Relaxed structures: Pbam PbZrO3(001) on I-42d CdGeAs2(100)

1 cell of PbZrO3(001) on 1 of CdGeAs2(100), with [100] along [010]; the film is strained by +1.4% and −4.6% in the plane and +1.8% along its normal. The learned potential PET-MAD placed the film on the substrate, for up to three pairs of terminations. DFT then relaxed up to 6 Å on each side of the interface, with the rest of the substrate held and the rest of the film rigid, and the same atoms of each slab alone.

The interface (32 As, 16 Cd, 16 Ge, 72 O, 24 Pb and 24 Zr atoms), relaxed in r2SCAN+rVV10:
184
Lattice="5.96 0 0 0 11.2657 0 0 0 64" pbc="T T F"
Ge 2.378 1.925 7.603
Cd 3.03 8.522 8.949
As 4.957 6.931 9.172
As 2.223 3.547 9.328
As 3.95 1.732 9.486
As 1.205 10.197 9.494
Cd 0.104 2.871 10.833
Cd 3.168 5.803 10.788
Ge 5.889 8.477 10.806
Ge 2.9 0.016 10.935
As 4.443 9.884 12.206
As 1.324 7.047 12.294
As 1.615 1.415 12.427
As 4.479 4.24 12.485
Cd 0 0 13.835
Ge 2.98 2.816 13.835
Ge 0 5.633 13.835
Cd 2.98 8.449 13.835
As 1.49 4.225 15.154
As 4.299 1.408 15.325
As 4.641 7.041 15.325
As 1.49 9.857 15.496
Ge 2.98 0 16.815
Cd 0 2.816 16.815
Cd 2.98 5.633 16.815
Ge 0 8.449 16.815
As 4.47 9.857 18.134
As 1.661 1.408 18.305
As 1.319 7.041 18.305
As 4.47 4.225 18.476
Cd 0 0 19.795
Ge 2.98 2.816 19.795
Ge 0 5.633 19.795
Cd 2.98 8.449 19.795
As 1.49 4.225 21.114
As 4.299 1.408 21.285
As 4.641 7.041 21.285
As 1.49 9.857 21.456
Ge 2.98 0 22.775
Cd 0 2.816 22.775
Cd 2.98 5.633 22.775
Ge 0 8.449 22.775
As 4.47 9.857 24.094
As 1.661 1.408 24.265
As 1.319 7.041 24.265
As 4.47 4.225 24.436
Cd 0 0 25.755
Ge 2.98 2.816 25.755
Ge 0 5.633 25.755
Cd 2.98 8.449 25.755
As 1.48 4.23 27.078
As 4.279 1.359 27.235
As 4.661 7.049 27.234
As 1.491 9.897 27.375
Cd 0.011 2.749 28.702
Cd 3.003 5.646 28.714
Ge 0.004 8.51 28.679
Ge 2.913 0.019 28.782
As 4.223 9.59 30.078
As 1.918 1.693 30.245
As 1.484 7.302 30.229
As 4.282 4.011 30.368
Cd 5.959 0.089 30.709
Ge 5.893 5.611 30.824
O 0.2 5.503 32.596
O 3.225 0.102 33.031
O 0.181 11.132 33.014
Zr 1.613 1.326 33.205
O 3.156 5.709 33.213
Zr 4.522 9.831 33.244
Zr 4.477 4.182 33.275
Zr 1.624 7.033 33.278
O 5.855 8.255 33.444
O 0.143 2.792 33.502
O 2.876 8.563 33.481
O 3.09 2.81 33.601
Pb 4.378 1.385 35.14
O 1.761 1.016 35.25
Pb 1.376 4.064 35.224
O 4.869 4.583 35.244
O 1.274 6.676 35.235
Pb 4.694 7.093 35.238
Pb 1.662 9.784 35.241
O 4.409 10.095 35.249
O 3.219 2.665 37.021
O 2.87 8.553 37.049
O 0.244 2.896 37.067
O 5.871 8.28 37.097
Zr 1.548 1.365 37.34
Zr 4.524 4.186 37.334
Zr 1.595 6.993 37.342
Zr 4.58 9.823 37.349
O 3.067 5.6 37.503
O 0.098 11.211 37.523
O 0.08 5.595 37.718
O 3.065 11.225 37.717
Pb 4.284 1.341 39.41
O 1.709 1.714 39.41
O 4.688 3.841 39.41
Pb 1.305 4.214 39.411
Pb 4.827 6.979 39.41
O 1.44 7.34 39.41
O 4.423 9.477 39.41
Pb 1.847 9.841 39.408
O 0.08 5.596 41.106
O 3.062 11.222 41.105
O 3.057 5.584 41.309
O 0.082 11.229 41.314
Zr 1.544 1.361 41.489
Zr 4.523 4.191 41.488
Zr 1.607 6.993 41.49
Zr 4.587 9.825 41.489
O 5.87 8.28 41.749
O 3.244 2.641 41.751
O 0.264 2.911 41.751
O 2.891 8.537 41.751
O 1.863 1.041 43.579
Pb 4.317 1.425 43.578
Pb 1.337 4.13 43.577
O 4.843 4.512 43.578
O 1.286 6.674 43.578
Pb 4.795 7.055 43.576
Pb 1.819 9.764 43.578
O 4.265 10.144 43.58
O 3.247 2.639 45.41
O 0.265 2.912 45.407
O 5.866 8.275 45.408
O 2.885 8.542 45.412
Zr 1.543 1.361 45.668
Zr 4.524 4.192 45.668
Zr 1.606 6.992 45.667
Zr 4.587 9.825 45.666
O 3.058 5.586 45.844
O 0.085 11.227 45.849
O 0.08 5.595 46.054
O 3.065 11.225 46.053
Pb 4.284 1.341 47.746
O 1.709 1.714 47.747
O 4.688 3.841 47.746
Pb 1.305 4.214 47.747
Pb 4.827 6.979 47.746
O 1.44 7.34 47.747
O 4.423 9.477 47.746
Pb 1.847 9.841 47.744
O 0.08 5.596 49.443
O 3.062 11.222 49.441
O 3.057 5.584 49.646
O 0.082 11.229 49.65
Zr 1.544 1.361 49.825
Zr 4.523 4.191 49.825
Zr 1.607 6.993 49.826
Zr 4.587 9.825 49.825
O 3.244 2.641 50.087
O 0.264 2.911 50.087
O 5.87 8.28 50.085
O 2.891 8.537 50.087
Pb 4.354 1.458 51.906
Pb 1.373 4.098 51.904
O 1.269 6.56 51.883
Pb 4.786 7.043 51.889
Pb 1.811 9.78 51.891
O 4.249 10.258 51.884
O 1.844 1.159 51.974
O 4.821 4.392 51.974
O 3.063 8.308 53.395
O 0.083 8.508 53.392
O 3.476 2.409 53.941
O 0.495 3.143 53.94
Zr 1.597 7.033 53.92
Zr 4.578 9.785 53.92
Zr 1.496 1.279 54.062
Zr 4.474 4.274 54.062
O 5.739 0.197 54.21
O 2.755 5.353 54.206
O 5.715 5.946 54.455
O 2.736 10.87 54.451
O 1.396 7.774 55.871
O 4.371 9.046 55.87
Pb 4.155 1.581 56.029
O 1.804 1.817 56.042
O 4.781 3.737 56.042
Pb 1.174 3.972 56.027
Pb 5.278 7.086 56.415
Pb 2.297 9.736 56.416

The strained slab of Pbam PbZrO3(001) alone (72 O, 24 Pb and 24 Zr atoms), relaxed in r2SCAN+rVV10:
120
Lattice="5.96 0 0 0 11.2657 0 0 0 38.4" pbc="T T F"
O 0.08 5.599 7.359
O 3.059 11.228 7.361
O 3.061 5.597 7.657
O 0.079 11.233 7.655
Zr 1.614 1.262 7.903
Zr 4.594 4.301 7.902
Zr 1.53 6.894 7.902
Zr 4.511 9.934 7.902
O 3.178 2.742 8.092
O 0.196 2.819 8.095
O 2.949 8.449 8.095
O 5.928 8.378 8.094
Pb 4.62 7.167 9.75
Pb 1.642 9.661 9.75
Pb 4.487 1.535 9.75
Pb 1.504 4.029 9.752
O 1.776 1.011 9.857
O 4.757 4.551 9.857
O 1.365 6.644 9.857
O 4.346 10.184 9.857
O 3.215 2.674 11.625
O 0.234 2.887 11.626
O 5.891 8.31 11.627
O 2.911 8.518 11.629
Zr 1.55 1.36 11.954
Zr 4.529 4.204 11.954
Zr 1.593 6.991 11.952
Zr 4.575 9.838 11.952
O 3.056 5.593 12.167
O 0.083 11.231 12.169
O 0.077 5.6 12.329
O 3.062 11.23 12.328
Pb 4.281 1.345 14.021
O 1.706 1.719 14.022
O 4.684 3.846 14.021
Pb 1.302 4.219 14.022
Pb 4.824 6.984 14.021
O 1.437 7.345 14.021
O 4.42 9.482 14.021
Pb 1.844 9.846 14.019
O 0.077 5.601 15.717
O 3.059 11.227 15.716
O 3.054 5.589 15.92
O 0.079 11.234 15.925
Zr 1.54 1.365 16.1
Zr 4.52 4.196 16.099
Zr 1.603 6.998 16.101
Zr 4.584 9.83 16.1
O 3.241 2.646 16.362
O 0.261 2.916 16.361
O 5.867 8.285 16.36
O 2.888 8.542 16.362
O 1.86 1.046 18.19
Pb 4.314 1.43 18.189
Pb 1.333 4.135 18.188
O 4.84 4.517 18.189
O 1.282 6.679 18.189
Pb 4.792 7.06 18.187
Pb 1.816 9.769 18.189
O 4.262 10.149 18.191
O 3.244 2.645 20.021
O 0.262 2.917 20.017
O 5.863 8.28 20.019
O 2.882 8.547 20.023
Zr 1.54 1.366 20.279
Zr 4.521 4.197 20.279
Zr 1.603 6.997 20.278
Zr 4.584 9.83 20.277
O 3.055 5.591 20.456
O 0.082 11.232 20.46
O 0.077 5.6 20.665
O 3.062 11.23 20.664
Pb 4.281 1.345 22.357
O 1.706 1.719 22.358
O 4.684 3.846 22.358
Pb 1.302 4.219 22.358
Pb 4.824 6.984 22.357
O 1.437 7.345 22.358
O 4.42 9.482 22.357
Pb 1.844 9.846 22.355
O 0.077 5.601 24.054
O 3.059 11.227 24.052
O 3.054 5.589 24.257
O 0.079 11.234 24.261
Zr 1.54 1.365 24.436
Zr 4.52 4.196 24.436
Zr 1.603 6.998 24.437
Zr 4.584 9.83 24.436
O 3.241 2.646 24.698
O 0.261 2.916 24.698
O 5.867 8.285 24.696
O 2.888 8.542 24.698
Pb 4.35 1.463 26.517
Pb 1.37 4.103 26.515
O 1.266 6.565 26.494
Pb 4.783 7.048 26.5
Pb 1.808 9.785 26.502
O 4.246 10.263 26.495
O 1.841 1.164 26.585
O 4.818 4.397 26.585
O 3.06 8.313 28.006
O 0.08 8.513 28.003
Zr 1.594 7.038 28.531
Zr 4.575 9.79 28.531
O 3.472 2.414 28.552
O 0.492 3.148 28.551
Zr 1.492 1.284 28.674
Zr 4.471 4.279 28.673
O 5.736 0.202 28.821
O 2.752 5.358 28.817
O 5.712 5.951 29.066
O 2.733 10.875 29.062
O 1.393 7.779 30.482
O 4.368 9.051 30.481
Pb 4.152 1.587 30.64
Pb 1.171 3.977 30.638
O 1.801 1.822 30.653
O 4.778 3.742 30.653
Pb 5.274 7.091 31.026
Pb 2.294 9.741 31.026

The interface (32 As, 16 Cd, 16 Ge, 72 O, 24 Pb and 24 Zr atoms), relaxed in r2SCAN+rVV10:
184
Lattice="5.96 0 0 0 11.2657 0 0 0 64" pbc="T T F"
Ge 2.378 1.925 7.693
Cd 3.03 8.522 9.04
As 4.957 6.931 9.262
As 2.223 3.547 9.418
As 3.95 1.732 9.576
As 1.205 10.197 9.584
Cd 0.104 2.871 10.924
Cd 3.168 5.803 10.878
Ge 5.889 8.477 10.897
Ge 2.9 0.016 11.026
As 4.443 9.884 12.296
As 1.324 7.047 12.384
As 1.615 1.415 12.518
As 4.479 4.24 12.575
Cd 0 0 13.925
Ge 2.98 2.816 13.925
Ge 0 5.633 13.925
Cd 2.98 8.449 13.925
As 1.49 4.225 15.244
As 4.299 1.408 15.415
As 4.641 7.041 15.415
As 1.49 9.857 15.586
Ge 2.98 0 16.905
Cd 0 2.816 16.905
Cd 2.98 5.633 16.905
Ge 0 8.449 16.905
As 4.47 9.857 18.224
As 1.661 1.408 18.395
As 1.319 7.041 18.395
As 4.47 4.225 18.566
Cd 0 0 19.885
Ge 2.98 2.816 19.885
Ge 0 5.633 19.885
Cd 2.98 8.449 19.885
As 1.49 4.225 21.204
As 4.299 1.408 21.375
As 4.641 7.041 21.375
As 1.49 9.857 21.546
Ge 2.98 0 22.865
Cd 0 2.816 22.865
Cd 2.98 5.633 22.865
Ge 0 8.449 22.865
As 4.47 9.857 24.184
As 1.661 1.408 24.355
As 1.319 7.041 24.355
As 4.47 4.225 24.526
Cd 0 0 25.845
Ge 2.98 2.816 25.845
Ge 0 5.633 25.845
Cd 2.98 8.449 25.845
As 1.484 4.232 27.168
As 4.282 1.359 27.322
As 4.66 7.048 27.326
As 1.481 9.887 27.46
Cd 0.02 2.755 28.789
Cd 3.007 5.642 28.81
Ge 0.002 8.504 28.778
Ge 2.909 0.009 28.853
As 4.215 9.597 30.162
As 1.938 1.68 30.328
As 1.485 7.287 30.32
As 4.289 3.994 30.457
Cd 5.913 0.152 30.763
Ge 5.842 5.643 30.937
O 5.949 5.668 32.727
O 5.786 0.197 33.045
O 2.922 5.599 33.243
Zr 1.565 1.414 33.303
Zr 4.485 9.9 33.325
O 2.785 11.088 33.283
Zr 4.369 4.224 33.376
Zr 1.561 7.089 33.362
O 0.011 8.498 33.464
O 0.102 2.927 33.629
O 3.083 2.731 33.657
O 3.026 8.415 33.659
Pb 1.642 9.874 35.198
O 1.347 1.093 35.336
Pb 4.754 1.451 35.264
Pb 1.315 4.171 35.344
O 4.721 4.658 35.336
O 1.251 6.743 35.315
O 4.549 10.158 35.326
Pb 4.546 7.191 35.367
O 0.017 2.832 37.023
O 2.948 8.502 36.962
O 2.995 2.86 37.21
O 5.876 8.381 37.296
Zr 1.536 1.439 37.421
Zr 4.482 4.245 37.42
Zr 1.504 7.085 37.414
Zr 4.492 9.88 37.423
O 3.188 5.805 37.615
O 5.834 0.114 37.701
O 0.217 5.516 37.719
O 2.853 11.188 37.679
Pb 4.735 1.378 39.494
O 1.221 1.758 39.496
O 4.779 3.921 39.495
Pb 1.272 4.305 39.494
Pb 4.252 7.01 39.493
O 1.799 7.392 39.494
O 4.201 9.554 39.494
Pb 1.751 9.935 39.492
O 5.801 0.157 41.328
O 0.203 5.52 41.326
O 3.181 5.792 41.323
O 2.821 11.155 41.325
Zr 1.543 1.44 41.583
Zr 4.459 4.241 41.584
Zr 1.48 7.072 41.584
Zr 4.522 9.872 41.583
O 3.001 2.841 41.765
O 0.013 8.466 41.761
O 0.021 2.84 41.969
O 2.996 8.476 41.97
O 1.379 1.092 43.663
Pb 4.762 1.456 43.66
Pb 1.24 4.221 43.662
O 4.625 4.594 43.663
O 1.643 6.721 43.663
Pb 4.221 7.094 43.663
Pb 1.783 9.859 43.662
O 4.355 10.22 43.663
O 0.018 2.837 45.358
O 2.995 8.476 45.359
O 2.998 2.844 45.566
O 0.012 8.464 45.562
Zr 1.543 1.439 45.741
Zr 4.459 4.241 45.742
Zr 1.479 7.071 45.741
Zr 4.522 9.874 45.742
O 5.807 0.152 46.004
O 0.2 5.521 46.003
O 3.18 5.791 46.003
O 2.826 11.16 46.001
Pb 4.735 1.378 47.831
O 1.221 1.758 47.832
O 4.779 3.921 47.831
Pb 1.272 4.305 47.831
Pb 4.252 7.01 47.829
O 1.799 7.392 47.831
O 4.201 9.554 47.83
Pb 1.751 9.935 47.829
O 5.801 0.157 49.664
O 0.203 5.52 49.662
O 3.181 5.792 49.659
O 2.821 11.155 49.661
Zr 1.543 1.44 49.919
Zr 4.459 4.241 49.92
Zr 1.48 7.072 49.92
Zr 4.522 9.872 49.919
O 3.001 2.841 50.101
O 0.013 8.466 50.097
O 0.021 2.84 50.305
O 2.996 8.476 50.306
O 1.424 1.071 51.997
Pb 4.73 1.474 51.97
Pb 1.259 4.21 51.98
O 4.593 4.613 51.997
O 1.608 6.7 51.997
Pb 4.241 7.107 51.983
Pb 1.753 9.846 51.971
O 4.397 10.24 51.998
O 0.011 2.83 53.514
O 2.989 8.48 53.517
O 2.997 2.846 53.931
O 0.007 8.456 53.934
Zr 1.517 1.45 54.077
Zr 4.483 4.23 54.078
Zr 1.502 7.081 54.078
Zr 4.496 9.863 54.078
O 5.643 0.266 54.429
O 0.384 5.386 54.419
O 3.362 5.921 54.417
O 2.661 11.043 54.427
O 1.14 1.989 56.072
O 4.855 3.704 56.075
O 1.879 7.607 56.074
O 4.115 9.33 56.072
Pb 4.938 1.441 56.313
Pb 1.057 4.242 56.326
Pb 4.046 7.074 56.317
Pb 1.954 9.868 56.311

The strained slab of Pbam PbZrO3(001) alone (72 O, 24 Pb and 24 Zr atoms), relaxed in r2SCAN+rVV10:
120
Lattice="5.96 0 0 0 11.2657 0 0 0 38.4" pbc="T T F"
O 2.953 5.652 7.479
O 5.933 5.666 7.468
O 5.867 0.173 7.791
O 3.17 2.739 7.816
O 0.186 8.58 7.815
O 2.885 11.144 7.787
Zr 4.439 4.42 7.934
Zr 1.455 6.899 7.933
Zr 1.568 1.484 7.96
Zr 4.545 9.837 7.959
O 0.063 2.914 8.16
O 3.039 8.406 8.159
Pb 1.605 9.821 9.45
Pb 4.589 1.499 9.453
O 1.61 1.288 9.914
O 4.478 4.566 9.921
O 1.488 6.754 9.919
O 4.587 10.03 9.913
Pb 1.251 4.148 10.12
Pb 4.231 7.174 10.117
O 5.849 2.746 11.595
O 2.867 8.573 11.593
O 2.771 3.037 11.949
O 5.748 8.28 11.949
Zr 1.493 1.403 12.014
Zr 4.423 4.192 12.026
Zr 1.442 7.128 12.025
Zr 4.471 9.917 12.014
O 0.287 5.414 12.167
O 3.265 5.904 12.164
O 2.949 0.036 12.35
O 5.93 0.016 12.348
Pb 4.728 1.381 14.092
O 1.215 1.761 14.093
O 4.773 3.924 14.092
Pb 1.266 4.308 14.092
Pb 4.246 7.013 14.09
O 1.792 7.395 14.092
O 4.195 9.557 14.091
Pb 1.745 9.938 14.09
O 5.795 0.16 15.925
O 0.196 5.523 15.923
O 3.175 5.795 15.92
O 2.815 11.158 15.922
Zr 1.537 1.443 16.18
Zr 4.453 4.244 16.181
Zr 1.474 7.075 16.181
Zr 4.516 9.875 16.18
O 2.995 2.844 16.363
O 0.007 8.469 16.358
O 0.015 2.843 16.566
O 2.989 8.479 16.567
O 1.372 1.095 18.26
Pb 4.756 1.459 18.258
Pb 1.234 4.224 18.259
O 4.619 4.597 18.26
O 1.637 6.725 18.26
Pb 4.215 7.097 18.261
Pb 1.777 9.862 18.259
O 4.349 10.223 18.26
O 0.012 2.84 19.955
O 2.989 8.48 19.956
O 2.992 2.847 20.163
O 0.006 8.467 20.159
Zr 1.537 1.442 20.338
Zr 4.453 4.244 20.339
Zr 1.472 7.074 20.338
Zr 4.516 9.877 20.339
O 5.8 0.155 20.601
O 0.194 5.524 20.6
O 3.174 5.794 20.6
O 2.82 11.163 20.599
Pb 4.728 1.381 22.428
O 1.215 1.761 22.429
O 4.773 3.924 22.429
Pb 1.266 4.308 22.428
Pb 4.246 7.013 22.426
O 1.792 7.395 22.428
O 4.195 9.557 22.427
Pb 1.745 9.938 22.426
O 5.795 0.16 24.261
O 0.196 5.523 24.259
O 3.175 5.795 24.256
O 2.815 11.158 24.258
Zr 1.537 1.443 24.516
Zr 4.453 4.244 24.517
Zr 1.474 7.075 24.517
Zr 4.516 9.875 24.516
O 2.995 2.844 24.699
O 0.007 8.469 24.694
O 0.015 2.843 24.902
O 2.989 8.479 24.904
O 1.417 1.074 26.594
Pb 4.724 1.477 26.567
Pb 1.253 4.213 26.577
O 4.586 4.616 26.594
O 1.602 6.704 26.595
Pb 4.235 7.11 26.58
Pb 1.747 9.849 26.569
O 4.39 10.243 26.595
O 0.005 2.833 28.112
O 2.982 8.483 28.114
O 2.99 2.849 28.528
O 0.001 8.46 28.531
Zr 1.511 1.453 28.674
Zr 4.477 4.233 28.676
Zr 1.496 7.084 28.675
Zr 4.49 9.866 28.676
O 5.636 0.269 29.027
O 0.378 5.389 29.016
O 3.356 5.924 29.014
O 2.655 11.046 29.024
O 1.134 1.992 30.67
O 4.848 3.707 30.672
O 1.873 7.61 30.671
O 4.109 9.333 30.67
Pb 4.932 1.444 30.911
Pb 1.05 4.245 30.923
Pb 4.04 7.077 30.914
Pb 1.947 9.871 30.908

The interface (32 As, 16 Cd, 16 Ge, 72 O, 24 Pb and 24 Zr atoms), relaxed in r2SCAN+rVV10:
184
Lattice="5.96 0 0 0 11.2657 0 0 0 64" pbc="T T F"
Ge 2.378 1.925 7.644
Cd 3.03 8.522 8.991
As 4.957 6.931 9.213
As 2.223 3.547 9.369
As 3.95 1.732 9.527
As 1.205 10.197 9.535
Cd 3.168 5.803 10.829
Ge 5.889 8.477 10.848
Cd 0.104 2.871 10.875
Ge 2.9 0.016 10.977
As 4.443 9.884 12.247
As 1.324 7.047 12.335
As 1.615 1.415 12.469
As 4.479 4.24 12.527
Cd 0 0 13.876
Ge 2.98 2.816 13.876
Ge 0 5.633 13.876
Cd 2.98 8.449 13.876
As 1.49 4.225 15.195
As 4.299 1.408 15.366
As 4.641 7.041 15.366
As 1.49 9.857 15.537
Ge 2.98 0 16.856
Cd 0 2.816 16.856
Cd 2.98 5.633 16.856
Ge 0 8.449 16.856
As 4.47 9.857 18.175
As 1.661 1.408 18.346
As 1.319 7.041 18.346
As 4.47 4.225 18.517
Cd 0 0 19.836
Ge 2.98 2.816 19.836
Ge 0 5.633 19.836
Cd 2.98 8.449 19.836
As 1.49 4.225 21.155
As 4.299 1.408 21.326
As 4.641 7.041 21.326
As 1.49 9.857 21.497
Ge 2.98 0 22.816
Cd 0 2.816 22.816
Cd 2.98 5.633 22.816
Ge 0 8.449 22.816
As 4.47 9.857 24.136
As 1.661 1.408 24.306
As 1.319 7.041 24.306
As 4.47 4.225 24.477
Cd 0 0 25.796
Ge 2.98 2.816 25.796
Ge 0 5.633 25.796
Cd 2.98 8.449 25.796
As 1.476 4.216 27.16
As 4.311 1.396 27.297
As 4.615 7.009 27.266
As 1.466 9.851 27.369
Ge 5.932 8.467 28.672
Ge 2.922 11.231 28.726
Cd 2.966 5.662 28.83
Cd 0.029 2.771 28.866
As 4.211 9.576 30.048
As 1.984 1.5 30.347
As 1.417 7.4 30.341
As 4.356 4.118 30.58
Cd 0.023 11.235 30.922
Ge 5.85 5.787 31.197
Pb 3.089 0.051 32.901
O 0.031 5.909 33.004
Pb 5.461 2.762 33.088
O 5.425 0.362 33.214
Pb 2.908 5.773 33.302
O 2.567 8.02 33.302
Pb 0.35 8.47 33.29
O 3.215 2.25 33.368
O 1.516 10.062 34.918
O 4.647 3.941 35.006
O 1.71 4.583 35.05
O 4.514 9.681 35.169
Zr 5.854 0.004 35.254
Zr 2.794 2.792 35.261
Zr 5.822 5.598 35.279
O 4.032 6.701 35.252
Zr 2.925 8.496 35.263
O 0.972 7.356 35.397
O 1.14 1.647 35.508
O 4.211 1.283 35.816
Pb 5.556 2.708 37.304
O 5.911 5.354 37.295
O 2.632 8.689 37.339
Pb 3.015 0.018 37.405
O 2.956 3.216 37.37
Pb 2.632 5.599 37.355
Pb 0.107 8.438 37.392
O 5.837 10.919 37.364
O 4.314 1.376 39.047
O 1.332 7.015 39.048
O 1.334 1.383 39.255
O 4.309 7.003 39.251
Zr 2.796 2.78 39.431
Zr 5.775 5.61 39.43
Zr 2.859 8.412 39.431
Zr 5.839 11.244 39.43
O 4.496 4.06 39.692
O 1.516 4.33 39.692
O 1.162 9.699 39.69
O 4.143 9.956 39.693
O 5.517 0.297 41.521
O 3.115 2.46 41.52
Pb 5.569 2.844 41.52
Pb 2.588 5.549 41.518
O 0.135 5.931 41.519
O 2.538 8.093 41.519
Pb 0.087 8.474 41.518
Pb 3.071 11.183 41.519
O 1.517 4.33 43.348
O 1.158 9.694 43.35
O 4.499 4.059 43.351
O 4.137 9.961 43.353
Zr 2.795 2.78 43.609
Zr 5.776 5.611 43.609
Zr 2.858 8.411 43.608
Zr 5.839 11.244 43.608
O 1.337 1.38 43.79
O 4.31 7.005 43.786
O 4.317 1.378 43.994
O 1.332 7.014 43.995
Pb 5.536 2.76 45.687
O 2.961 3.133 45.688
O 5.939 5.26 45.688
Pb 2.557 5.633 45.689
Pb 0.119 8.398 45.687
O 2.692 8.758 45.688
O 5.675 10.896 45.688
Pb 3.099 11.26 45.685
O 4.314 1.376 47.383
O 1.332 7.015 47.384
O 1.334 1.383 47.591
O 4.309 7.003 47.587
Zr 2.796 2.78 47.767
Zr 5.775 5.61 47.766
Zr 2.859 8.412 47.767
Zr 5.839 11.244 47.766
O 4.496 4.06 48.028
O 1.516 4.33 48.028
O 1.162 9.699 48.027
O 4.143 9.956 48.029
O 5.517 0.297 49.857
O 3.115 2.46 49.856
Pb 5.569 2.844 49.856
Pb 2.588 5.549 49.854
O 0.135 5.931 49.856
O 2.538 8.093 49.855
Pb 0.087 8.474 49.854
Pb 3.071 11.183 49.856
O 4.499 4.059 51.687
O 1.517 4.33 51.684
O 1.158 9.694 51.686
O 4.137 9.961 51.689
Zr 2.803 2.791 51.937
Zr 5.784 5.605 51.94
Zr 2.85 8.417 51.939
Zr 5.831 11.237 51.939
O 4.315 7.009 52.047
O 1.343 1.374 52.055
O 4.317 1.377 52.439
O 1.335 7.013 52.443
O 2.772 3.075 54.034
O 5.75 5.303 54.033
O 2.888 8.72 54.034
O 5.862 10.935 54.033
Pb 3.003 0.111 54.129
Pb 0.033 8.291 54.15
Pb 5.615 2.658 54.161
Pb 2.647 5.741 54.171
O 4.309 1.367 55.672
O 1.333 7.015 55.679
Zr 2.748 2.88 56
Zr 5.731 5.503 55.997
Zr 2.903 8.527 56.001
Zr 5.876 11.135 55.999
O 1.326 1.383 56.068
O 4.304 6.998 56.054
O 4.407 4.05 56.332
O 1.428 4.334 56.334
O 1.254 9.696 56.336
O 4.242 9.95 56.363

The strained slab of Pbam PbZrO3(001) alone (72 O, 24 Pb and 24 Zr atoms), relaxed in r2SCAN+rVV10:
120
Lattice="5.96 0 0 0 11.2657 0 0 0 38.4" pbc="T T F"
Pb 5.365 2.762 7.549
Pb 2.39 5.601 7.555
Pb 0.29 8.391 7.557
Pb 3.273 11.233 7.556
O 5.442 0.512 7.793
O 3.196 2.221 7.792
O 0.218 6.136 7.792
O 2.46 7.852 7.792
O 4.689 3.91 9.443
O 1.708 4.447 9.445
O 0.985 9.557 9.438
O 3.966 10.067 9.437
Zr 2.826 2.752 9.782
Zr 5.805 5.607 9.781
Zr 2.834 8.385 9.782
Zr 5.815 11.242 9.783
O 1.337 1.368 9.929
O 4.312 6.987 9.923
O 4.314 1.357 10.324
O 1.333 7.002 10.322
Pb 5.562 2.73 11.884
O 2.942 3.139 11.858
O 5.918 5.221 11.857
Pb 2.583 5.631 11.884
Pb 0.094 8.363 11.888
O 2.723 8.77 11.857
O 5.707 10.856 11.858
Pb 3.071 11.264 11.889
O 4.318 1.361 13.554
O 1.335 7 13.555
O 1.338 1.368 13.762
O 4.312 6.988 13.758
Zr 2.799 2.765 13.938
Zr 5.779 5.595 13.937
Zr 2.862 8.398 13.938
Zr 5.843 11.229 13.937
O 4.5 4.045 14.199
O 1.52 4.315 14.199
O 1.166 9.684 14.197
O 4.146 9.941 14.2
O 5.521 0.282 16.028
O 3.119 2.445 16.027
Pb 5.572 2.829 16.027
Pb 2.592 5.534 16.025
O 0.138 5.916 16.026
O 2.541 8.078 16.026
Pb 0.091 8.459 16.025
Pb 3.074 11.168 16.026
O 4.502 4.044 17.858
O 1.521 4.316 17.855
O 1.161 9.679 17.857
O 4.141 9.946 17.86
Zr 2.799 2.765 18.116
Zr 5.78 5.596 18.116
Zr 2.862 8.396 18.115
Zr 5.843 11.229 18.115
O 1.341 1.365 18.297
O 4.313 6.99 18.293
O 4.321 1.363 18.501
O 1.335 6.999 18.502
Pb 5.54 2.745 20.194
O 2.965 3.118 20.195
O 5.943 5.245 20.195
Pb 2.561 5.618 20.196
Pb 0.123 8.383 20.194
O 2.695 8.743 20.195
O 5.678 10.881 20.195
Pb 3.102 11.245 20.192
O 4.318 1.361 21.89
O 1.335 7 21.891
O 1.338 1.368 22.098
O 4.312 6.988 22.094
Zr 2.799 2.765 22.274
Zr 5.779 5.595 22.273
Zr 2.862 8.398 22.274
Zr 5.843 11.229 22.274
O 4.5 4.045 22.535
O 1.52 4.315 22.535
O 1.166 9.684 22.534
O 4.146 9.941 22.536
O 5.521 0.282 24.364
O 3.119 2.445 24.364
Pb 5.572 2.829 24.363
Pb 2.592 5.534 24.361
O 0.138 5.916 24.363
O 2.541 8.078 24.362
Pb 0.091 8.459 24.361
Pb 3.074 11.168 24.363
O 4.502 4.044 26.194
O 1.521 4.316 26.191
O 1.161 9.679 26.193
O 4.141 9.946 26.196
Zr 2.806 2.776 26.444
Zr 5.788 5.59 26.447
Zr 2.854 8.402 26.446
Zr 5.835 11.222 26.446
O 1.347 1.359 26.562
O 4.319 6.994 26.555
O 4.32 1.362 26.946
O 1.339 6.998 26.95
O 2.775 3.06 28.541
O 5.753 5.288 28.541
O 2.891 8.705 28.541
O 5.865 10.92 28.54
Pb 3.007 0.096 28.636
Pb 5.619 2.643 28.668
Pb 2.651 5.726 28.678
Pb 0.037 8.276 28.657
O 4.313 1.352 30.179
O 1.337 7 30.186
Zr 2.752 2.865 30.507
Zr 5.734 5.488 30.504
Zr 2.907 8.512 30.508
Zr 5.88 11.12 30.506
O 1.329 1.368 30.575
O 4.308 6.983 30.561
O 4.41 4.035 30.839
O 1.432 4.32 30.841
O 1.258 9.681 30.843
O 4.246 9.935 30.87
